Relaxed point defects in Ta12MoO33 (C2)

Each is one defect in a periodic cell, named by the atoms that it adds and removes. Nearby atoms may have rearranged, and its site needn't be the most stable one. Unless it was free, the lattice is the bulk crystal's, which may come from another functional.

One O vacancy (Mo3O98Ta36, charge +2), loosely relaxed in r2SCAN:
137
Lattice="0 11.4631 0 -11.1903 5.7315 -0.0007 1.3843 5.7315 14.8557" pbc="T T T"
Mo -0.019 4.784 0.015
Mo -0.016 8.621 0.005
O -3.446 1.9 0.127
O -9.718 5.711 0.054
O -3.42 5.72 0.12
O -3.447 9.54 0.129
O -9.747 9.539 0.207
O -9.745 13.386 0.215
Ta -3.433 3.802 0.663
Ta -3.434 7.618 0.663
Ta -3.445 11.443 0.651
O -5.21 3.821 1.202
O -5.21 7.627 1.202
O -5.217 11.456 1.193
O -7.2 5.722 1.444
O -0.185 1.877 1.454
O -0.203 5.738 1.48
O -7.197 9.534 1.504
O -0.211 9.584 1.462
O -7.197 13.372 1.504
Ta -6.994 7.625 2.034
Ta -6.994 11.453 2.044
Ta -6.995 15.283 2.033
O -2.619 3.821 2.316
O -2.616 7.637 2.314
O -2.624 11.462 2.307
O -8.898 7.618 2.588
O -8.895 11.458 2.613
O -8.903 15.297 2.581
O 0.129 3.829 3.432
O 0.128 7.649 3.434
O 0.128 11.471 3.444
Ta -10.527 7.657 3.461
Ta -10.528 11.478 3.473
Ta -10.529 15.298 3.46
O -6.365 7.615 3.716
O -6.344 11.459 3.716
O -6.369 15.305 3.716
O -1.487 5.736 4.005
O -1.494 9.556 4.007
O -1.492 13.381 4.004
Ta -2.003 3.829 4.236
Ta -2.004 7.644 4.235
Ta -2.006 11.469 4.211
O -3.715 7.632 4.847
O -3.715 15.298 4.847
O -3.695 11.466 4.881
O -9.937 7.667 5.202
O -9.931 11.466 5.228
O -9.937 15.267 5.201
O -5.59 9.557 5.447
O -5.59 13.369 5.446
O -5.618 5.731 5.503
Ta -5.56 7.646 5.641
Ta -5.559 15.28 5.641
Ta -5.554 11.463 5.651
O -1.187 3.845 5.993
O -1.186 7.625 5.992
O -1.152 11.468 5.965
O -7.432 7.683 6.345
O -7.445 11.464 6.296
O -7.432 15.247 6.344
Ta -9.098 11.466 7.034
Ta -9.112 15.254 7.036
Ta -9.111 19.142 7.037
O -9.639 17.199 7.143
O -9.634 9.585 7.21
O -9.634 13.349 7.209
O -4.883 7.68 7.428
O -4.881 15.241 7.428
O -4.93 11.462 7.464
O -0.074 9.539 7.697
Ta -0.486 11.467 7.727
O -0.073 13.395 7.697
Ta -0.652 3.826 7.819
O -0.098 5.735 7.765
Ta -0.652 7.644 7.817
O -2.339 7.74 8.547
O -2.23 11.468 8.479
O -2.339 15.185 8.549
O -8.232 11.469 8.891
O -8.604 15.294 8.887
O -8.605 19.106 8.889
Ta -3.965 11.464 9.107
Ta -4.225 7.659 9.201
Ta -4.225 15.267 9.202
O -4.182 17.193 9.315
O -4.392 9.626 9.415
O -4.398 13.298 9.418
O 0.156 7.646 9.687
O 0.166 11.473 9.656
O 0.154 15.293 9.691
O -6.073 7.598 10.026
O -6.073 15.34 10.026
Ta -7.785 15.321 10.615
Ta -7.784 19.088 10.616
Ta -8.125 11.473 10.759
O -8.333 9.541 10.878
O -8.337 13.405 10.878
O -8.318 17.204 10.865
O -3.465 7.661 11.126
O -3.524 11.458 11.131
O -3.464 15.25 11.126
Ta 0.664 7.753 11.438
O -9.938 11.473 11.421
Ta 0.7 11.482 11.406
Ta 0.664 15.209 11.443
O -9.955 15.319 11.444
O -9.952 19.097 11.449
O -0.953 11.46 12.228
O -0.958 7.676 12.27
O -6.937 11.465 12.312
O -0.958 15.244 12.275
O -7.229 15.284 12.55
O -7.229 19.101 12.552
Ta -2.881 7.637 12.83
Ta -2.833 11.453 12.811
Ta -2.884 15.269 12.833
O -2.652 9.547 13.347
O -2.65 13.36 13.348
O -2.641 17.185 13.336
O -9.636 13.378 13.371
O -9.641 17.204 13.403
O -9.623 21.037 13.38
O -4.646 15.285 13.647
O -4.644 19.087 13.645
O -4.583 11.457 13.689
Ta -6.363 11.441 14.15
Ta -6.429 15.264 14.207
Ta -6.424 19.08 14.207
O -0.099 17.192 14.636
O -0.094 9.543 14.664
O -6.404 13.349 14.678
O -0.091 13.388 14.658
O -6.415 17.182 14.728
O -6.395 21.015 14.675
Mo 1.372 6.677 14.836

One O vacancy (Mo3O98Ta36, charge +1, atomic moments summing to 0.9 μB), loosely relaxed in r2SCAN:
137
Lattice="0 11.4631 0 -11.1903 5.7315 -0.0007 1.3843 5.7315 14.8557" pbc="T T T"
Mo -0.01 8.818 0.007
O -3.46 1.9 0.147
O -3.377 5.735 0.147
O -9.751 9.516 0.201
O -3.552 9.536 0.174
O -9.757 13.576 0.193
O -9.555 5.547 0.277
Ta -3.418 3.801 0.657
Ta -3.446 7.634 0.688
Ta -3.47 11.449 0.686
O -0.218 1.707 1.17
O -5.261 11.47 1.225
O -5.174 3.83 1.262
O -5.221 7.611 1.254
O -0.227 5.733 1.444
O -7.224 9.532 1.533
O -0.238 9.732 1.514
O -7.201 13.369 1.54
O -7.175 5.733 1.551
Ta -7.007 7.631 2.065
Ta -7.017 11.436 2.073
Ta -6.981 15.299 2.062
O -2.567 3.795 2.295
O -2.628 7.665 2.337
O -2.625 11.48 2.324
O -8.931 11.484 2.59
O -8.899 15.275 2.616
O -8.96 7.626 2.686
Ta -10.79 7.635 2.867
O 0.126 3.789 3.365
O 0.103 7.67 3.403
Ta -10.575 11.492 3.428
O 0.171 11.532 3.512
Ta -10.534 15.306 3.471
O -6.391 7.656 3.745
O -6.385 11.434 3.749
O -6.371 15.298 3.749
O -1.48 13.379 3.947
O -1.525 5.74 4.002
O -1.511 9.577 4.028
Ta -2.026 3.836 4.234
Ta -2.047 7.661 4.281
Ta -2.028 11.469 4.264
O -3.744 11.463 4.848
O -3.736 15.297 4.836
O -3.759 7.656 4.907
O -10.001 11.458 5.171
O -9.972 15.282 5.211
O -5.638 5.739 5.497
O -5.639 9.554 5.52
O -5.61 13.379 5.469
Ta -5.648 7.646 5.685
Ta -5.587 11.471 5.673
Ta -5.584 15.286 5.67
O -1.179 3.786 5.949
O -1.176 7.645 5.979
O -1.219 11.51 5.996
O -7.614 7.642 6.214
O -7.476 11.496 6.302
O -7.46 15.268 6.353
Ta -9.155 11.467 7.009
Ta -9.145 15.287 7.047
O -9.671 9.519 7.054
O -9.667 17.232 7.074
O -9.666 13.376 7.161
Ta -9.11 19.109 7.282
O -4.889 11.48 7.438
O -4.889 15.284 7.436
O -5.057 7.635 7.496
O -0.051 13.374 7.618
O -0.116 5.722 7.708
O -0.119 9.571 7.708
Ta -0.645 3.829 7.793
Ta -0.641 7.647 7.844
Ta -0.637 11.463 7.825
O -2.358 7.639 8.478
O -2.322 15.278 8.507
O -2.307 11.485 8.552
O -8.563 11.398 8.829
O -8.619 15.358 8.886
O -8.464 19.114 8.956
Ta -4.212 7.645 9.21
Ta -4.202 11.469 9.215
Ta -4.201 15.286 9.211
O -4.141 9.555 9.366
O -4.152 13.378 9.393
O -4.145 17.198 9.386
O 0.196 15.178 9.611
O 0.145 7.672 9.663
O 0.232 11.542 9.653
O -6.054 11.467 9.998
O -6.061 15.298 10.003
O -6.011 7.656 10.147
Ta -7.779 11.472 10.586
Ta -7.77 15.297 10.616
O -8.275 13.384 10.802
Ta -7.698 19.126 10.809
O -8.265 9.556 10.879
O -8.261 17.222 10.894
O -3.419 7.652 11.137
O -3.432 11.456 11.148
O -3.454 15.277 11.148
O -9.939 11.458 11.236
Ta 0.756 7.664 11.427
Ta 0.773 11.501 11.416
Ta 0.731 15.312 11.366
O -9.903 15.3 11.451
O -9.873 19.143 11.508
O -0.879 11.468 12.245
O -0.915 15.296 12.217
O -0.897 7.639 12.262
O -7.145 11.459 12.528
O -7.202 15.276 12.549
O -7.195 19.129 12.659
Ta -2.789 7.632 12.817
Ta -2.784 11.462 12.823
Ta -2.819 15.278 12.829
O -9.571 13.049 13.268
O -2.663 17.185 13.346
O -2.614 9.548 13.364
O -2.586 13.372 13.362
O -9.587 17.223 13.404
O -9.627 21.341 13.378
O -4.629 15.264 13.644
O -4.547 11.491 13.678
O -4.595 19.072 13.652
Ta -6.341 11.454 14.185
Ta -6.396 15.258 14.206
Ta -6.314 19.096 14.302
O -0.079 9.532 14.619
Mo -9.783 11.866 14.61
O -0.287 17.05 14.591
O -6.386 13.358 14.744
O -0.061 13.555 14.681
O -6.238 21.012 14.736
Mo 1.374 10.501 14.839
O -6.421 17.18 14.757
